Relaxed structures: Fm-3m TaN(100) on P41212 SiO2(001)

5 cells of TaN(100) on 2 of SiO2(001), with [031] along [110]; the film is strained by +1.0% and +1.0% in the plane and −0.1% along its normal. The learned potential PET-MAD placed the film on the substrate, for up to three pairs of terminations. DFT then relaxed up to 6 Å on each side of the interface, with the rest of the substrate held and the rest of the film rigid, and the same atoms of each slab alone.

The interface (30 N, 44 O, 22 Si and 30 Ta atoms), relaxed in r2SCAN+rVV10:
126
Lattice="4.9536 4.9536 0 -4.9536 4.9536 0 0 0 44.8" pbc="T T F"
O -1.911 6.255 6.678
O 3.043 6.255 6.678
Si -3.047 5.896 7.604
Si 1.907 5.896 7.604
O -3.693 4.457 7.903
O 1.261 4.457 7.903
O 1.221 1.936 8.675
O 1.221 6.889 8.675
Si -3.45 3.454 9.15
Si 1.504 3.454 9.15
O -1.915 3.633 9.623
O 3.039 3.633 9.623
O 0.56 3.786 10.411
O 0.56 8.74 10.411
Si -0.968 3.989 10.878
Si 3.986 3.989 10.878
O -1.185 5.525 11.321
O 3.769 5.525 11.321
O -1.302 3.046 12.142
O -1.302 7.999 12.142
Si -1.513 1.513 12.592
Si -1.513 6.466 12.592
O -3.046 6.256 13.042
O 1.908 6.256 13.042
O -0.569 1.174 13.856
O -0.569 6.128 13.856
Si 0.964 0.964 14.306
Si 0.964 5.918 14.306
O -3.779 4.385 14.756
O 1.174 4.385 14.756
O 1.302 1.908 15.57
O 1.303 6.862 15.57
Si -3.441 3.441 16.02
Si 1.513 3.441 16.02
O -1.908 3.651 16.47
O 3.046 3.651 16.47
O 0.569 3.779 17.284
O 0.569 8.733 17.284
Si -0.964 3.989 17.734
Si 3.989 3.989 17.734
O -1.174 5.523 18.184
O 3.779 5.523 18.184
O -1.302 3.046 18.998
O -1.302 7.999 18.998
Si -1.513 1.513 19.447
Si -1.513 6.466 19.447
O 1.885 6.362 19.839
O -3.031 6.128 19.915
O -0.562 1.142 20.712
O -0.583 6.188 20.727
Si 0.961 5.951 21.087
Si -3.983 5.898 21.209
O 1.198 4.383 21.351
O -3.832 4.426 21.88
O 1.393 2.006 22.347
O 1.311 6.805 22.407
Si 1.59 3.565 22.678
O 3.144 3.968 23.035
Si 1.544 8.288 22.994
O -1.883 3.484 23.43
O 0.665 4.017 23.921
O 0.53 8.37 24.336
Si -1.132 8.454 24.419
Si -0.721 3.41 24.605
O -0.371 1.779 24.88
O -1.886 7.095 24.877
N 3.688 4.34 25.944
Ta -0.218 1.204 26.718
N -3.152 5.344 26.824
Ta -2.122 7.357 26.825
N 2.645 7.262 26.856
Ta 0.632 8.351 26.897
N 0.867 3.25 26.979
Ta -1.173 4.191 27.006
Ta 1.995 5.237 26.986
N -0.145 6.203 26.969
Ta 3.783 4.23 28.872
Ta -2.069 2.272 29.028
Ta -3.224 5.111 28.954
N -0.113 1.257 29.103
Ta 0.582 3.326 29.087
N 1.756 5.242 29.108
Ta -0.292 6.15 29.073
N -2.244 7.223 29.118
N 0.801 8.095 29.125
N -1.327 4.28 29.322
N 3.791 4.187 31.078
N -2.209 2.493 31.199
N -3.305 5.401 31.158
N -0.01 6.307 31.217
N 0.775 3.293 31.271
Ta -0.373 1.299 31.351
Ta -1.285 4.504 31.437
Ta 1.951 5.34 31.363
Ta -2.076 7.171 31.361
Ta 0.813 8.359 31.385
Ta 0.729 3.127 33.383
Ta 3.701 4.118 33.383
Ta -3.234 5.109 33.383
Ta -0.262 6.1 33.383
Ta 2.711 7.09 33.383
N -0.268 1.132 33.579
N -1.259 4.104 33.579
N 1.714 5.095 33.579
N -2.249 7.076 33.579
N 0.723 8.067 33.579
N 0.754 3.19 35.584
N 3.726 4.181 35.584
N -3.209 5.172 35.584
N -0.237 6.162 35.584
N 2.735 7.153 35.584
Ta -0.24 1.208 35.826
Ta -1.231 4.181 35.826
Ta 1.742 5.171 35.826
Ta -2.221 7.153 35.826
Ta 0.751 8.144 35.826
Ta 0.709 3.122 37.746
Ta 3.681 4.113 37.746
Ta -3.254 5.104 37.746
Ta -0.282 6.094 37.746
Ta 2.691 7.085 37.746
N -0.279 1.144 38.1
N -1.27 4.116 38.1
N 1.702 5.106 38.1
N -2.261 7.088 38.1
N 0.711 8.079 38.1

The strained slab of Fm-3m TaN(100) alone (30 N and 30 Ta atoms), relaxed in r2SCAN+rVV10:
60
Lattice="4.9536 4.9536 0 -4.9536 4.9536 0 0 0 25.6" pbc="T T F"
N 0.922 2.678 6.998
N -3.037 4.655 6.99
N -0.064 5.646 7.024
N 2.909 6.628 6.996
N -1.05 8.609 7.009
Ta -0.06 0.69 7.4
Ta -1.062 3.655 7.403
Ta 1.926 4.646 7.407
Ta -2.056 6.631 7.406
Ta 0.944 7.631 7.404
Ta 0.924 2.646 9.335
Ta -3.043 4.622 9.332
Ta -0.077 5.613 9.342
Ta 2.888 6.603 9.335
Ta -1.076 8.582 9.337
N -0.072 0.669 9.577
N -1.059 3.635 9.584
N 1.909 4.633 9.591
N -2.051 6.607 9.588
N 0.914 7.606 9.584
N 0.968 2.741 11.529
N -2.994 4.72 11.527
N -0.025 5.713 11.536
N 2.949 6.702 11.529
N -1.015 8.683 11.532
Ta -0.017 0.77 11.847
Ta -1.012 3.742 11.848
Ta -2.006 6.716 11.85
Ta 0.972 7.709 11.849
Ta 1.959 4.736 11.851
Ta 0.79 2.423 13.819
Ta -3.173 4.404 13.819
Ta -0.201 5.395 13.819
Ta 2.772 6.386 13.819
Ta -1.191 8.367 13.819
N -0.207 0.428 14.015
N -1.198 3.4 14.015
N 1.775 4.391 14.015
N -2.188 6.372 14.015
N 0.784 7.363 14.015
N 0.815 2.486 16.02
N -3.148 4.467 16.02
N -0.176 5.458 16.02
N 2.796 6.449 16.02
N -1.167 8.43 16.02
Ta -0.179 0.504 16.262
Ta -1.17 3.476 16.262
Ta 1.802 4.467 16.262
Ta -2.16 6.449 16.262
Ta 0.812 7.439 16.262
Ta 0.77 2.418 18.181
Ta -3.193 4.399 18.181
Ta -0.221 5.39 18.181
Ta 2.752 6.381 18.181
Ta -1.211 8.362 18.181
N -0.218 0.439 18.535
N -1.209 3.411 18.535
N 1.763 4.402 18.535
N -2.2 6.384 18.535
N 0.772 7.374 18.535
